Relaxed surfaces of Ni6Cu3Ga2Si (Immm)

Miller indices refer to the conventional cell with roughly a = 3.7 Å, b = 6.5 Å, c = 11.1 Å. A slab's termination, or an adsorbate's site, needn't be the most stable one. Unless it was free, the lattice is the bulk crystal's, which may come from another functional.

A (123) slab with C added as an adsorbate (1 C, 15 Cu, 10 Ga, 30 Ni and 5 Si atoms), relaxed in r2SCAN with the first 36 atoms held:
61
Lattice="6.6809 0 0 1.0872 9.8054 0 0 0 22.4714" pbc="T T F"
Cu 5.564 4.975 5.737
Ga 5.115 0.095 5.83
Cu 3.097 1.714 5.821
Ga 3.529 6.625 5.798
Cu 1.514 8.28 5.839
Si 1.002 3.357 5.93
Ni 0.749 0.992 5.958
Ni 5.442 2.57 5.969
Ni 3.23 4.149 5.995
Ni 3.859 9.085 5.98
Ni 1.188 5.728 6.084
Ni 5.893 7.396 6.077
Ni 1.814 2.312 7.877
Ni 6.489 4.009 7.852
Ni 4.472 5.577 7.878
Ni 2.272 7.156 7.93
Ga 2.549 9.617 7.938
Ni 3.841 0.611 7.98
Cu 6.153 1.466 7.987
Ga 4.149 3.078 7.969
Cu 2.144 4.723 8.04
Si 6.701 6.363 7.977
Cu 4.585 7.995 7.965
Ni 6.904 8.753 8.012
Cu 2.477 1.128 9.949
Ni 0.755 5.26 9.928
Ni 5.469 6.916 9.921
Ni 0.167 0.272 9.992
Ga 0.45 2.765 9.966
Ni 2.827 3.528 10.044
Cu 5.132 4.394 9.986
Ga 3.132 6.023 10.006
Cu 1.105 7.66 10.023
Ni 3.415 8.516 9.98
Si 5.675 9.297 9.986
Ni 4.794 1.872 10.051
Ni 3.36 0.037 11.943
Cu 5.677 0.773 12.007
Ni 1.31 1.638 12.025
Si 3.587 2.425 11.969
Cu 1.428 4.077 11.969
Ga 6.089 5.677 12.02
Cu 4.102 7.317 12.018
Ni 6.412 8.142 12.007
Ga 2.11 8.995 12.002
Ni 5.802 3.194 12.111
Ni 3.777 4.794 12.118
Ni 1.733 6.484 12.083
Ni 4.364 1.388 13.888
Ni 2.486 2.969 13.858
Si 2.53 5.383 14.007
Ni 2.64 7.82 13.981
Ni 7.429 9.412 13.984
Cu 2.033 0.481 14.111
Ga 5.08 8.74 14.126
Ga 6.717 2.01 14.179
Ni 0.517 4.365 14.194
Ni 4.547 6.367 14.21
Cu 7.043 6.914 14.233
Cu 4.732 3.86 14.328
C 5.89 5.387 14.705

A (123) slab with C added as an adsorbate (1 C, 15 Cu, 10 Ga, 30 Ni and 5 Si atoms), relaxed in r2SCAN with the first 36 atoms held:
61
Lattice="6.6809 0 0 1.0872 9.8054 0 0 0 22.4714" pbc="T T F"
Cu 5.564 4.975 5.737
Ga 5.115 0.095 5.83
Cu 3.097 1.714 5.821
Ga 3.529 6.625 5.798
Cu 1.514 8.28 5.839
Si 1.002 3.357 5.93
Ni 0.749 0.992 5.958
Ni 5.442 2.57 5.969
Ni 3.23 4.149 5.995
Ni 3.859 9.085 5.98
Ni 1.188 5.728 6.084
Ni 5.893 7.396 6.077
Ni 1.814 2.312 7.877
Ni 6.489 4.009 7.852
Ni 4.472 5.577 7.878
Ni 2.272 7.156 7.93
Ga 2.549 9.617 7.938
Ni 3.841 0.611 7.98
Cu 6.153 1.466 7.987
Ga 4.149 3.078 7.969
Cu 2.144 4.723 8.04
Si 6.701 6.363 7.977
Cu 4.585 7.995 7.965
Ni 6.904 8.753 8.012
Cu 2.477 1.128 9.949
Ni 0.755 5.26 9.928
Ni 5.469 6.916 9.921
Ni 0.167 0.272 9.992
Ga 0.45 2.765 9.966
Ni 2.827 3.528 10.044
Cu 5.132 4.394 9.986
Ga 3.132 6.023 10.006
Cu 1.105 7.66 10.023
Ni 3.415 8.516 9.98
Si 5.675 9.297 9.986
Ni 4.794 1.872 10.051
Cu 1.402 4.081 11.944
Ni 3.398 0.046 11.984
Cu 5.706 0.799 12.029
Ni 1.345 1.66 12.046
Si 3.553 2.407 11.987
Ga 6.08 5.719 11.976
Cu 4.111 7.302 11.996
Ni 6.432 8.184 11.988
Ga 2.17 8.993 12.018
Ni 5.748 3.205 12.094
Ni 1.756 6.493 12.061
Ni 3.732 4.729 12.158
Ni 6.82 4.606 13.948
Ni 2.148 3.19 14.036
Si 2.456 5.489 14.029
Ni 4.747 6.063 14.011
Ni 2.816 7.773 14.018
Ni 7.603 9.368 13.967
Ni 4.559 1.012 14.102
Ga 6.702 2.079 14.148
Cu 7.136 6.989 14.15
Ga 5.131 8.478 14.159
Cu 2.118 0.542 14.261
Cu 4.575 3.579 14.304
C 3.324 2.076 14.667

A (123) slab (15 Cu, 10 Ga, 30 Ni and 5 Si atoms), relaxed in r2SCAN with the first 36 atoms held:
60
Lattice="6.6809 0 0 1.0872 9.8054 0 0 0 22.4714" pbc="T T F"
Cu 5.564 4.975 5.737
Ga 5.115 0.095 5.83
Cu 3.097 1.714 5.821
Ga 3.529 6.625 5.798
Cu 1.514 8.28 5.839
Si 1.002 3.357 5.93
Ni 0.749 0.992 5.958
Ni 5.442 2.57 5.969
Ni 3.23 4.149 5.995
Ni 3.859 9.085 5.98
Ni 1.188 5.728 6.084
Ni 5.893 7.396 6.077
Ni 1.814 2.312 7.877
Ni 6.489 4.009 7.852
Ni 4.472 5.577 7.878
Ni 2.272 7.156 7.93
Ga 2.549 9.617 7.938
Ni 3.841 0.611 7.98
Cu 6.153 1.466 7.987
Ga 4.149 3.078 7.969
Cu 2.144 4.723 8.04
Si 6.701 6.363 7.977
Cu 4.585 7.995 7.965
Ni 6.904 8.753 8.012
Cu 2.477 1.128 9.949
Ni 0.755 5.26 9.928
Ni 5.469 6.916 9.921
Ni 0.167 0.272 9.992
Ga 0.45 2.765 9.966
Ni 2.827 3.528 10.044
Cu 5.132 4.394 9.986
Ga 3.132 6.023 10.006
Cu 1.105 7.66 10.023
Ni 3.415 8.516 9.98
Si 5.675 9.297 9.986
Ni 4.794 1.872 10.051
Cu 1.436 4.063 11.932
Ni 3.358 0.035 11.959
Cu 5.676 0.791 12.007
Ni 1.307 1.631 12.041
Si 3.559 2.424 11.994
Ga 6.111 5.709 12.001
Cu 4.108 7.321 11.986
Ni 6.419 8.177 11.993
Ga 2.119 8.976 12.033
Ni 5.789 3.21 12.096
Ni 3.77 4.777 12.12
Ni 1.766 6.476 12.092
Ni 4.362 1.384 13.895
Ni 2.385 3.052 13.889
Ni 7.021 4.629 13.976
Si 2.568 5.423 14.039
Ni 4.813 6.211 14.003
Ni 2.825 7.788 14.015
Ni 7.483 9.5 13.992
Cu 2.06 0.499 14.131
Cu 7.16 7.064 14.15
Ga 5.141 8.686 14.14
Ga 6.727 2.153 14.173
Cu 4.689 3.804 14.233

A (123) slab with CH3 added as an adsorbate (1 C, 15 Cu, 10 Ga, 3 H, 30 Ni and 5 Si atoms), relaxed in r2SCAN with the first 36 atoms held:
64
Lattice="6.6809 0 0 1.0872 9.8054 0 0 0 22.4714" pbc="T T F"
Cu 5.564 4.975 5.737
Ga 5.115 0.095 5.83
Cu 3.097 1.714 5.821
Ga 3.529 6.625 5.798
Cu 1.514 8.28 5.839
Si 1.002 3.357 5.93
Ni 0.749 0.992 5.958
Ni 5.442 2.57 5.969
Ni 3.23 4.149 5.995
Ni 3.859 9.085 5.98
Ni 1.188 5.728 6.084
Ni 5.893 7.396 6.077
Ni 1.814 2.312 7.877
Ni 6.489 4.009 7.852
Ni 4.472 5.577 7.878
Ni 2.272 7.156 7.93
Ga 2.549 9.617 7.938
Ni 3.841 0.611 7.98
Cu 6.153 1.466 7.987
Ga 4.149 3.078 7.969
Cu 2.144 4.723 8.04
Si 6.701 6.363 7.977
Cu 4.585 7.995 7.965
Ni 6.904 8.753 8.012
Cu 2.477 1.128 9.949
Ni 0.755 5.26 9.928
Ni 5.469 6.916 9.921
Ni 0.167 0.272 9.992
Ga 0.45 2.765 9.966
Ni 2.827 3.528 10.044
Cu 5.132 4.394 9.986
Ga 3.132 6.023 10.006
Cu 1.105 7.66 10.023
Ni 3.415 8.516 9.98
Si 5.675 9.297 9.986
Ni 4.794 1.872 10.051
Cu 1.427 4.064 11.929
Ni 3.351 0.047 11.957
Cu 5.699 0.771 12.035
Ni 1.319 1.625 12.038
Si 3.558 2.427 11.99
Ga 6.097 5.707 11.998
Cu 4.082 7.34 12.012
Ni 6.418 8.178 11.967
Ni 5.777 3.204 12.075
Ni 3.762 4.774 12.112
Ni 1.77 6.479 12.09
Ga 2.108 8.967 12.058
Ni 4.353 1.383 13.886
Ni 2.378 3.039 13.884
Ni 7.005 4.62 13.972
Si 2.551 5.402 14.026
Ni 4.774 6.203 14.004
Ga 6.707 2.18 14.124
Cu 7.102 7.024 14.097
Ni 2.772 7.794 14.118
Ga 5.156 8.678 14.066
Ni 7.504 9.482 14.094
Cu 2.06 0.499 14.171
Cu 4.676 3.801 14.225
C 2.117 9.068 15.702
H 2.455 8.082 16.083
H 1.096 9.201 16.107
H 1.656 0.006 16.217

A (123) slab with CH3 added as an adsorbate (1 C, 15 Cu, 10 Ga, 3 H, 30 Ni and 5 Si atoms), relaxed in r2SCAN with the first 36 atoms held:
64
Lattice="6.6809 0 0 1.0872 9.8054 0 0 0 22.4714" pbc="T T F"
Cu 5.564 4.975 5.737
Ga 5.115 0.095 5.83
Cu 3.097 1.714 5.821
Ga 3.529 6.625 5.798
Cu 1.514 8.28 5.839
Si 1.002 3.357 5.93
Ni 0.749 0.992 5.958
Ni 5.442 2.57 5.969
Ni 3.23 4.149 5.995
Ni 3.859 9.085 5.98
Ni 1.188 5.728 6.084
Ni 5.893 7.396 6.077
Ni 1.814 2.312 7.877
Ni 6.489 4.009 7.852
Ni 4.472 5.577 7.878
Ni 2.272 7.156 7.93
Ga 2.549 9.617 7.938
Ni 3.841 0.611 7.98
Cu 6.153 1.466 7.987
Ga 4.149 3.078 7.969
Cu 2.144 4.723 8.04
Si 6.701 6.363 7.977
Cu 4.585 7.995 7.965
Ni 6.904 8.753 8.012
Cu 2.477 1.128 9.949
Ni 0.755 5.26 9.928
Ni 5.469 6.916 9.921
Ni 0.167 0.272 9.992
Ga 0.45 2.765 9.966
Ni 2.827 3.528 10.044
Cu 5.132 4.394 9.986
Ga 3.132 6.023 10.006
Cu 1.105 7.66 10.023
Ni 3.415 8.516 9.98
Si 5.675 9.297 9.986
Ni 4.794 1.872 10.051
Ni 3.356 0.04 11.945
Cu 1.431 4.06 11.925
Cu 5.699 0.764 12.037
Ni 1.302 1.627 12.027
Si 3.558 2.422 11.987
Ga 6.103 5.714 12.008
Cu 4.072 7.342 12.012
Ni 6.409 8.167 11.975
Ni 5.782 3.203 12.079
Ni 3.768 4.773 12.105
Ni 1.758 6.472 12.101
Ga 2.101 8.963 12.063
Ni 4.388 1.404 13.889
Ni 2.398 3.061 13.881
Ni 7.032 4.65 13.965
Si 2.583 5.41 14.021
Ni 4.8 6.23 13.994
Cu 2.105 0.561 14.086
Ga 6.737 2.199 14.15
Ni 2.804 7.817 14.125
Ga 5.145 8.706 14.078
Ni 7.524 9.514 14.107
Cu 4.699 3.824 14.224
Cu 7.138 7.075 14.186
C 1.535 8.386 15.744
H 2.557 8.207 16.128
H 0.895 7.625 16.214
H 1.239 9.355 16.179

A (123) slab with CH3 added as an adsorbate (1 C, 15 Cu, 10 Ga, 3 H, 30 Ni and 5 Si atoms), relaxed in r2SCAN with the first 36 atoms held:
64
Lattice="6.6809 0 0 1.0872 9.8054 0 0 0 22.4714" pbc="T T F"
Cu 5.564 4.975 5.737
Ga 5.115 0.095 5.83
Cu 3.097 1.714 5.821
Ga 3.529 6.625 5.798
Cu 1.514 8.28 5.839
Si 1.002 3.357 5.93
Ni 0.749 0.992 5.958
Ni 5.442 2.57 5.969
Ni 3.23 4.149 5.995
Ni 3.859 9.085 5.98
Ni 1.188 5.728 6.084
Ni 5.893 7.396 6.077
Ni 1.814 2.312 7.877
Ni 6.489 4.009 7.852
Ni 4.472 5.577 7.878
Ni 2.272 7.156 7.93
Ga 2.549 9.617 7.938
Ni 3.841 0.611 7.98
Cu 6.153 1.466 7.987
Ga 4.149 3.078 7.969
Cu 2.144 4.723 8.04
Si 6.701 6.363 7.977
Cu 4.585 7.995 7.965
Ni 6.904 8.753 8.012
Cu 2.477 1.128 9.949
Ni 0.755 5.26 9.928
Ni 5.469 6.916 9.921
Ni 0.167 0.272 9.992
Ga 0.45 2.765 9.966
Ni 2.827 3.528 10.044
Cu 5.132 4.394 9.986
Ga 3.132 6.023 10.006
Cu 1.105 7.66 10.023
Ni 3.415 8.516 9.98
Si 5.675 9.297 9.986
Ni 4.794 1.872 10.051
Ni 3.356 0.034 11.958
Cu 5.645 0.811 12.04
Ni 1.309 1.626 12.015
Si 3.559 2.415 12.022
Cu 1.473 4.039 11.967
Ga 6.117 5.708 11.995
Cu 4.101 7.317 11.981
Ni 6.411 8.175 11.984
Ga 2.104 8.968 12.029
Ni 5.79 3.227 12.078
Ni 3.786 4.77 12.113
Ni 1.76 6.469 12.068
Ni 4.292 1.352 14.001
Ni 2.386 2.992 13.99
Ni 7 4.599 13.967
Si 2.538 5.42 13.995
Ni 4.799 6.171 13.99
Ni 2.794 7.756 14.009
Ni 7.437 9.458 13.989
Cu 1.997 0.421 14.085
Ga 6.721 2.115 14.1
Cu 7.136 7.029 14.133
Ga 5.107 8.633 14.121
Cu 4.684 3.762 14.263
C 3.641 2.497 15.693
H 3.968 1.516 16.076
H 2.616 2.64 16.069
H 4.258 3.241 16.228
